Relaxed surfaces of ZrCoGa (P-62m)

Miller indices refer to the conventional cell with roughly a = 7.0 Å, c = 3.3 Å. A slab's termination, or an adsorbate's site, needn't be the most stable one. Unless it was free, the lattice is the bulk crystal's, which may come from another functional.

A (11-21) slab (15 Co, 15 Ga and 15 Zr atoms, net moment 4.2 μB), relaxed in r2SCAN with the first 15 atoms held:
45
Lattice="7.7344 0 0 -1.7839 7.5258 0 0 0 25.7695" pbc="T T F"
Zr 6.586 2.459 10.85
Zr 0.873 6.976 10.85
Co 5.256 0.126 11.09
Co -1.089 5.143 11.09
Co 2.778 3.513 12.286
Ga 1.238 1.574 12.359
Ga 2.634 5.923 12.845
Zr 5.435 6.874 12.766
Ga 5.155 3.921 12.851
Zr 4.046 1.207 13.243
Zr 0.241 4.216 13.243
Co 6.645 1.883 13.483
Co 0.299 6.9 13.483
Co 4.167 5.27 14.68
Ga 2.627 3.33 14.753
Co 0.018 0.04 7.644
Ga 4.461 5.649 7.607
Ga 2.395 0.24 8.019
Ga -0.324 2.403 7.986
Zr 2.602 3.336 8.041
Zr 5.166 0.661 8.529
Zr -0.528 5.169 8.524
Co 5.192 3.411 8.693
Co 2.103 5.85 8.694
Co 1.414 1.804 9.799
Ga 5.811 7.347 10.012
Zr 4.029 5.091 10.405
Ga 3.761 2.173 10.464
Ga 1.251 4.169 10.471
Ga 5.796 0.168 15.208
Zr 0.858 1.087 15.193
Ga -1.176 5.68 15.213
Zr 5.418 3.003 15.615
Zr 1.671 5.963 15.616
Co 3.489 1.16 15.945
Co 0.321 3.663 15.952
Co 5.51 6.982 16.991
Zr 2.331 2.929 17.46
Ga 4.051 5.119 17.495
Ga 7.211 1.814 17.669
Ga 0.109 7.444 17.681
Zr 4.804 0.25 17.917
Zr -0.859 4.754 17.918
Co 4.924 2.804 18.058
Co 1.595 5.436 18.061

A (11-20) slab (12 Co, 12 Ga and 12 Zr atoms, net moment 3 μB), relaxed in r2SCAN with the first 13 atoms held:
36
Lattice="3.2775 0 0 0 12.134 0 0 0 28.2999" pbc="T T F"
Co 0 0 11.936
Co 1.639 4.045 11.936
Co 1.639 8.089 11.936
Zr 0 6.067 12.638
Zr 0 2.426 13.336
Zr 0 9.709 13.337
Ga 1.639 0.005 13.794
Ga 1.639 4.455 14.514
Ga 1.639 7.674 14.506
Co 1.639 2.022 15.439
Co 0 6.067 15.439
Co 1.639 10.112 15.439
Zr 0 0 16.141
Ga 1.639 4.45 7.669
Ga 1.639 7.673 7.665
Co 0 6.067 8.334
Co 1.639 2.014 8.437
Co 1.639 10.12 8.426
Zr 0 0.004 9.172
Zr 0 3.566 9.854
Zr 0 8.567 9.857
Ga 1.639 6.07 10.245
Ga 1.639 1.581 11.034
Ga 1.639 10.552 11.04
Zr 0 3.639 16.826
Zr 0 8.493 16.837
Ga 1.639 6.066 17.279
Ga 1.639 1.616 17.964
Ga 1.639 10.521 17.99
Co 0 0.022 18.881
Co 1.639 4.018 19.012
Co 1.639 8.095 19.018
Zr 0 6.05 19.556
Zr 0 2.387 20.201
Zr 0 9.71 20.216
Ga 1.639 12.095 20.793

A (30-32) slab (27 Co, 27 Ga and 27 Zr atoms, net moment 1.4 μB), relaxed in r2SCAN:
81
Lattice="7.0056 0 0 0 15.6177 0 0 0 25.7059" pbc="T T F"
Ga 2.665 2.407 7.566
Zr 1.489 15.351 7.678
Co 0.222 2.003 7.869
Zr 0.689 4.47 7.94
Ga 2.484 6.9 7.933
Co 0.051 7.28 7.933
Ga 1.733 12.444 7.931
Co 3.449 4.695 7.981
Zr 1.448 9.515 8.089
Zr 4.918 8.59 8.735
Ga 6.108 11.312 8.749
Ga 5.915 0.156 8.913
Co 3.435 0.472 9.049
Ga 5.386 5.703 9.015
Co 3.48 10.92 8.987
Zr 4.233 13.484 9.029
Co 6.999 13.634 9.106
Zr 4.944 2.729 9.358
Zr 1.321 1.765 10.105
Ga 2.555 4.426 10.181
Co 0.001 9.293 10.181
Co 0.007 4.104 10.341
Zr 0.734 6.708 10.332
Co 3.527 6.754 10.272
Ga 1.917 14.486 10.311
Ga 2.58 9.005 10.512
Zr 1.388 11.585 10.629
Zr 4.861 10.632 11.309
Ga 6.009 13.221 11.308
Co 6.953 15.45 11.361
Ga 5.387 7.752 11.516
Zr 4.203 15.585 11.53
Co 3.501 2.561 11.616
Co 3.498 12.948 11.564
Zr 4.901 4.84 11.846
Ga 6.104 2.147 11.965
Ga 2.574 6.467 12.539
Zr 1.335 3.882 12.706
Co 3.48 8.709 12.683
Co 6.997 6.229 12.834
Zr 0.688 8.825 12.823
Ga 1.748 1.006 12.851
Co 6.976 11.406 12.864
Zr 1.341 13.736 13.033
Ga 2.627 11.063 13.194
Ga 6.11 15.504 13.754
Zr 4.888 12.814 13.903
Ga 5.237 9.891 14.126
Co 3.495 15.107 14.085
Zr 4.194 2.083 14.189
Co 3.507 4.706 14.177
Zr 4.878 7.009 14.338
Co 6.956 2.21 14.364
Ga 6.026 4.441 14.429
Ga 2.68 8.772 14.993
Zr 1.411 6.116 15.067
Ga 1.919 3.201 15.418
Co 0.005 8.392 15.44
Zr 0.687 10.959 15.367
Co 0.016 13.592 15.405
Zr 1.326 0.317 15.61
Ga 2.54 13.295 15.555
Co 3.502 11.029 15.703
Zr 4.903 14.966 16.345
Co -0.001 4.059 16.624
Co 3.423 1.605 16.68
Zr 4.234 4.218 16.697
Co 3.511 6.789 16.657
Ga 5.91 1.916 16.815
Ga 5.437 12.021 16.791
Ga 6.138 6.385 16.932
Zr 4.935 9.106 16.932
Zr 1.521 8.25 17.47
Co 3.474 13.047 17.744
Co 0.156 0.012 17.826
Ga 1.746 5.279 17.765
Co 0.085 10.387 17.761
Zr 0.773 13.146 17.813
Ga 2.5 10.825 17.901
Zr 1.502 2.364 18.042
Ga 2.656 15.298 18.171

A (10-11) slab (12 Co, 12 Ga and 12 Zr atoms, net moment 3.1 μB), relaxed in r2SCAN with the first 14 atoms held:
36
Lattice="7.0056 0 0 3.5028 6.8957 0 0 0 26.2433" pbc="T T F"
Ga 9.575 6.261 11.145
Co 7.006 5.895 11.342
Zr 4.205 1.558 11.823
Co 7.006 1.558 11.823
Co 3.503 4.116 12.304
Ga 6.081 3.755 12.499
Zr 4.903 6.319 12.976
Ga 1.858 2.332 13.267
Zr 8.406 5.249 13.554
Ga 6.072 0.923 14.029
Co 3.503 0.557 14.226
Zr 4.205 3.116 14.706
Co 7.006 3.116 14.707
Co 3.503 5.674 15.187
Ga 5.325 6.114 7.748
Zr 1.497 2.113 7.958
Ga 2.639 4.802 8.357
Co 7.047 4.443 8.472
Zr 4.292 0.024 8.959
Co 7.026 0.108 9.009
Ga 5.991 2.268 9.324
Co 3.429 2.55 9.445
Zr 4.896 4.704 10.142
Ga 1.892 0.741 10.416
Zr 8.363 3.654 10.686
Ga 6.061 5.338 15.337
Zr 1.343 1.037 15.817
Ga 8.893 3.93 16.118
Zr 8.392 6.841 16.441
Co 3.411 2.146 17.093
Ga 5.943 2.444 17.162
Co 6.984 4.621 17.423
Zr 4.223 4.698 17.51
Co 7.192 0.425 17.963
Ga 6.119 6.768 18.203
Zr 1.45 2.548 18.543

A (20-21) slab (15 Co, 15 Ga and 15 Zr atoms, net moment 3.5 μB), relaxed in r2SCAN with the first 16 atoms held:
45
Lattice="7.0056 0 0 3.5028 8.9318 0 0 0 25.4679" pbc="T T F"
Ga 1.858 1.199 11.289
Co 3.503 4.982 12.028
Zr 4.903 7.284 11.953
Ga 6.081 4.703 12.329
Zr 4.205 2.406 12.398
Co 7.006 2.405 12.399
Ga 6.072 0.111 12.465
Zr 8.406 6.458 12.845
Co 7.006 8.761 12.77
Ga 1.858 3.605 13.515
Zr 1.4 0.758 14.179
Co 3.503 7.387 14.254
Zr 4.205 4.811 14.625
Co 7.006 4.811 14.625
Ga 6.081 7.108 14.555
Ga 6.072 2.517 14.691
Zr 5.048 2.459 7.665
Co 3.577 0.268 7.756
Ga 9.501 8.712 7.805
Ga 2.58 4.205 7.933
Co 3.486 6.503 7.999
Zr 7.675 6.368 8.066
Zr 1.381 1.603 8.411
Co 7.071 3.868 8.459
Ga 5.37 7.72 8.985
Co 3.524 2.518 9.732
Zr 4.895 4.875 9.707
Co 3.527 8.931 10.139
Ga 6.086 2.29 10.183
Zr 7.707 8.91 10.206
Ga 9.575 6.634 10.26
Co 7.025 6.324 10.494
Zr 8.41 4.024 10.644
Zr 8.391 8.885 15
Co 3.496 2.281 15.084
Ga 8.866 6.006 15.775
Zr 1.391 3.199 16.403
Co 6.99 0.85 16.506
Co 6.999 7.18 16.784
Zr 4.205 7.294 16.757
Ga 2.594 0.557 16.864
Co 3.545 4.551 17.047
Ga 6.005 5.014 17.042
Zr 4.957 2.396 17.189
Ga 8.731 8.463 17.755
